Relaxed structures: P4/mbm Mo3B2(201) on P63/mmc Lu(0001)

2 cells of Mo3B2(201) on 10 of Lu(0001), with [010] along [1-100]; the film is strained by +0.9% and +0.6% in the plane and −0.3% along its normal. The learned potential PET-MAD placed the film on the substrate, for up to three pairs of terminations. DFT then relaxed up to 6 Å on each side of the interface, with the rest of the substrate held and the rest of the film rigid, and the same atoms of each slab alone.

The interface (48 B, 50 Lu and 72 Mo atoms), relaxed in r2SCAN+rVV10:
170
Lattice="0 6.0619 0 -17.4992 0 0 0 0 38.4" pbc="T T F"
Lu -15.752 1 6.961
Lu -12.252 1 6.961
Lu -8.753 1 6.961
Lu -5.253 1 6.961
Lu -1.753 1 6.961
Lu -14.002 4.031 6.961
Lu -10.502 4.031 6.961
Lu -7.003 4.031 6.961
Lu -3.503 4.031 6.961
Lu -0.003 4.031 6.961
Lu -14.002 2.021 9.587
Lu -10.502 2.021 9.587
Lu -7.002 2.021 9.587
Lu -3.503 2.021 9.587
Lu -0.003 2.021 9.587
Lu -15.752 5.052 9.587
Lu -12.252 5.052 9.587
Lu -8.752 5.052 9.587
Lu -5.252 5.052 9.587
Lu -1.752 5.052 9.587
Lu -15.749 1.01 12.301
Lu -12.249 1.01 12.301
Lu -8.75 1.01 12.301
Lu -5.25 1.01 12.301
Lu -1.75 1.01 12.301
Lu -13.999 4.041 12.301
Lu -10.499 4.041 12.301
Lu -7 4.041 12.301
Lu -3.5 4.041 12.301
Lu 0 4.041 12.301
Lu -5.182 5.09 14.916
Lu -10.491 1.961 15.044
Lu -3.498 2.007 14.991
Lu -12.222 5.044 14.971
Lu -15.72 5.12 14.962
Lu -8.727 5.082 14.956
Lu -1.715 5.116 14.953
Lu -13.983 2.009 15.064
Lu -6.981 2.037 15.072
Lu -0.009 2.083 15.138
Lu -3.224 3.882 17.589
Lu -6.79 4.304 17.612
Lu -10.465 3.924 17.66
Lu -14.02 4.014 17.684
Lu -17.465 4.519 17.686
Lu -5.22 1.163 17.942
Lu -1.933 0.86 18.077
Lu -8.565 1.161 18.05
Lu -12.123 0.785 18.167
Lu -15.828 1.35 18.16
B -1.806 4.917 19.758
B -14.956 3.209 19.918
B -6.187 3.282 19.877
B -10.586 4.991 19.931
Mo -8.504 3.757 20.127
Mo -4.165 4.582 20.117
Mo -17.237 3.61 20.195
Mo -12.831 4.496 20.194
Mo -10.918 2.606 20.291
Mo -2.217 2.619 20.287
Mo -15.266 5.543 20.28
Mo -6.602 5.642 20.279
B -2.673 0.261 20.646
B -7.092 1.901 20.591
B -11.48 0.269 20.734
Mo -0.305 0.477 20.654
Mo -13.494 1.606 20.711
Mo -4.703 1.643 20.732
B -15.823 1.834 20.733
Mo -9.139 0.557 20.766
B -12.569 3.25 22.048
B -3.821 3.283 22.018
B -16.942 4.929 22.022
B -8.194 4.955 22.039
Mo -1.82 4.562 22.139
Mo -14.938 3.651 22.196
Mo -6.202 3.651 22.18
Mo -10.566 4.548 22.216
Mo -4.288 5.625 22.432
Mo -17.421 2.562 22.454
Mo -8.655 2.6 22.461
Mo -13.033 5.618 22.486
Mo -15.549 0.591 22.797
Mo -6.803 0.626 22.794
Mo -11.191 1.547 22.805
Mo -2.413 1.531 22.788
B -0.391 0.231 22.937
B -9.143 0.246 22.971
B -13.52 1.899 22.956
B -4.772 1.913 22.951
B -1.538 3.267 24.139
B -5.907 4.949 24.138
B -10.282 3.264 24.158
B -14.663 4.934 24.161
Mo -12.635 3.631 24.339
Mo -3.875 3.636 24.311
Mo -17.011 4.566 24.316
Mo -8.248 4.575 24.33
Mo -15.129 2.581 24.639
Mo -6.378 2.591 24.645
Mo -10.753 5.619 24.647
Mo -2.007 5.618 24.626
Mo -13.257 0.599 24.972
Mo -4.507 0.599 24.972
Mo -8.885 1.547 24.972
Mo -0.135 1.547 24.972
B -15.589 0.236 25.127
B -6.84 0.236 25.127
B -11.214 1.904 25.128
B -2.465 1.904 25.128
B -16.734 3.269 26.314
B -7.985 3.269 26.314
B -12.363 4.937 26.315
B -3.613 4.937 26.315
Mo -10.314 3.626 26.469
Mo -1.564 3.626 26.469
Mo -14.697 4.574 26.47
Mo -5.947 4.574 26.47
Mo -12.82 2.586 26.79
Mo -4.071 2.586 26.79
Mo -17.197 5.617 26.791
Mo -8.448 5.617 26.791
Mo -10.952 0.591 27.116
Mo -2.202 0.591 27.116
Mo -15.327 1.553 27.117
Mo -6.578 1.553 27.117
B -13.294 0.218 27.292
B -4.544 0.218 27.292
B -8.916 1.921 27.293
B -0.167 1.921 27.293
B -14.42 3.272 28.489
B -5.671 3.272 28.489
B -10.048 4.93 28.489
B -1.298 4.93 28.489
Mo -12.388 4.566 28.649
Mo -3.639 4.566 28.649
Mo -16.763 3.638 28.653
Mo -8.013 3.638 28.653
Mo -10.526 2.582 29.009
Mo -1.777 2.582 29.009
Mo -14.903 5.62 29.01
Mo -6.153 5.62 29.01
Mo -17.369 0.622 29.233
Mo -8.62 0.622 29.233
Mo -12.994 1.518 29.232
Mo -4.245 1.518 29.232
B -10.986 0.212 29.408
B -2.236 0.212 29.408
B -15.36 1.927 29.409
B -6.61 1.927 29.409
Mo -14.45 3.559 30.73
Mo -5.701 3.559 30.73
Mo -10.078 4.644 30.73
Mo -1.328 4.644 30.73
B -12.121 3.275 30.886
B -3.371 3.275 30.886
B -16.495 4.932 30.884
B -7.746 4.932 30.884
Mo -16.992 2.552 31.084
Mo -8.242 2.552 31.084
Mo -12.62 5.652 31.084
Mo -3.87 5.652 31.084
Mo -15.065 0.716 31.264
Mo -6.315 0.716 31.264
Mo -10.691 1.425 31.261
Mo -1.941 1.425 31.261
B -17.389 0.285 31.509
B -8.639 0.285 31.509
B -13.012 1.853 31.509
B -4.263 1.853 31.509

The strained slab of P4/mbm Mo3B2(201) alone (48 B and 72 Mo atoms), relaxed in r2SCAN+rVV10:
120
Lattice="0 6.0619 0 -17.4992 0 0 0 0 25.6" pbc="T T F"
B -14.874 3.344 7.035
B -6.124 3.344 7.035
B -10.499 4.95 7.035
B -1.749 4.95 7.035
Mo -17.19 3.798 7.281
Mo -8.441 3.798 7.28
Mo -12.816 4.496 7.281
Mo -4.066 4.496 7.281
Mo -10.866 2.641 7.41
Mo -2.117 2.641 7.41
Mo -15.241 5.653 7.41
Mo -6.492 5.653 7.41
B -11.399 0.285 7.62
B -2.649 0.285 7.62
B -15.773 1.947 7.621
B -7.024 1.947 7.621
Mo -9.057 0.579 7.794
Mo -0.307 0.579 7.794
Mo -13.432 1.654 7.794
Mo -4.682 1.654 7.794
B -12.524 3.289 9.121
B -3.775 3.289 9.121
B -16.899 5.005 9.121
B -8.15 5.005 9.121
Mo -14.885 3.719 9.32
Mo -6.135 3.719 9.32
Mo -10.51 4.575 9.32
Mo -1.761 4.575 9.32
Mo -17.356 2.635 9.513
Mo -8.607 2.635 9.513
Mo -12.981 5.659 9.514
Mo -4.231 5.659 9.514
Mo -15.502 0.645 9.872
Mo -6.753 0.645 9.872
Mo -11.128 1.587 9.873
Mo -2.379 1.587 9.873
B -9.099 0.279 10.035
B -0.349 0.279 10.035
B -13.473 1.953 10.035
B -4.724 1.953 10.035
B -10.225 3.296 11.234
B -1.475 3.296 11.234
B -14.6 4.998 11.235
B -5.85 4.998 11.235
Mo -12.569 3.674 11.409
Mo -3.819 3.674 11.409
Mo -16.943 4.621 11.408
Mo -8.194 4.621 11.408
Mo -15.068 2.632 11.736
Mo -6.319 2.632 11.736
Mo -10.693 5.661 11.736
Mo -1.944 5.661 11.736
Mo -13.195 0.644 12.053
Mo -4.445 0.644 12.053
Mo -8.823 1.592 12.053
Mo -0.073 1.592 12.053
B -15.527 0.281 12.208
B -6.778 0.281 12.208
B -11.152 1.949 12.209
B -2.403 1.949 12.209
B -16.672 3.313 13.395
B -7.923 3.313 13.395
B -12.301 4.982 13.396
B -3.551 4.982 13.396
Mo -10.252 3.671 13.55
Mo -1.502 3.671 13.55
Mo -14.635 4.619 13.551
Mo -5.885 4.619 13.551
Mo -12.758 2.63 13.871
Mo -4.009 2.63 13.871
Mo -17.136 5.661 13.872
Mo -8.386 5.661 13.872
Mo -10.89 0.635 14.197
Mo -2.14 0.635 14.197
Mo -15.265 1.598 14.198
Mo -6.516 1.598 14.198
B -13.232 0.262 14.373
B -4.482 0.262 14.373
B -8.855 1.966 14.373
B -0.105 1.966 14.373
B -14.358 3.317 15.57
B -5.609 3.317 15.57
B -9.986 4.975 15.57
B -1.236 4.975 15.57
Mo -16.701 3.683 15.734
Mo -7.952 3.683 15.734
Mo -12.326 4.61 15.73
Mo -3.577 4.61 15.73
Mo -10.464 2.627 16.09
Mo -1.715 2.627 16.09
Mo -14.841 5.664 16.091
Mo -6.091 5.664 16.091
Mo -17.307 0.667 16.314
Mo -8.558 0.667 16.314
Mo -12.932 1.563 16.313
Mo -4.183 1.563 16.313
B -10.924 0.256 16.488
B -2.174 0.256 16.488
B -15.298 1.971 16.49
B -6.548 1.971 16.49
Mo -14.388 3.603 17.811
Mo -5.639 3.603 17.811
Mo -10.016 4.689 17.811
Mo -1.266 4.689 17.811
B -12.059 3.32 17.967
B -3.309 3.32 17.967
B -16.434 4.977 17.965
B -7.684 4.977 17.965
Mo -16.93 2.597 18.165
Mo -8.181 2.597 18.165
Mo -12.558 5.696 18.166
Mo -3.808 5.696 18.166
Mo -15.003 0.761 18.345
Mo -6.253 0.761 18.345
Mo -10.629 1.47 18.342
Mo -1.879 1.47 18.342
B -17.327 0.33 18.59
B -8.577 0.33 18.59
B -12.95 1.898 18.59
B -4.201 1.898 18.59
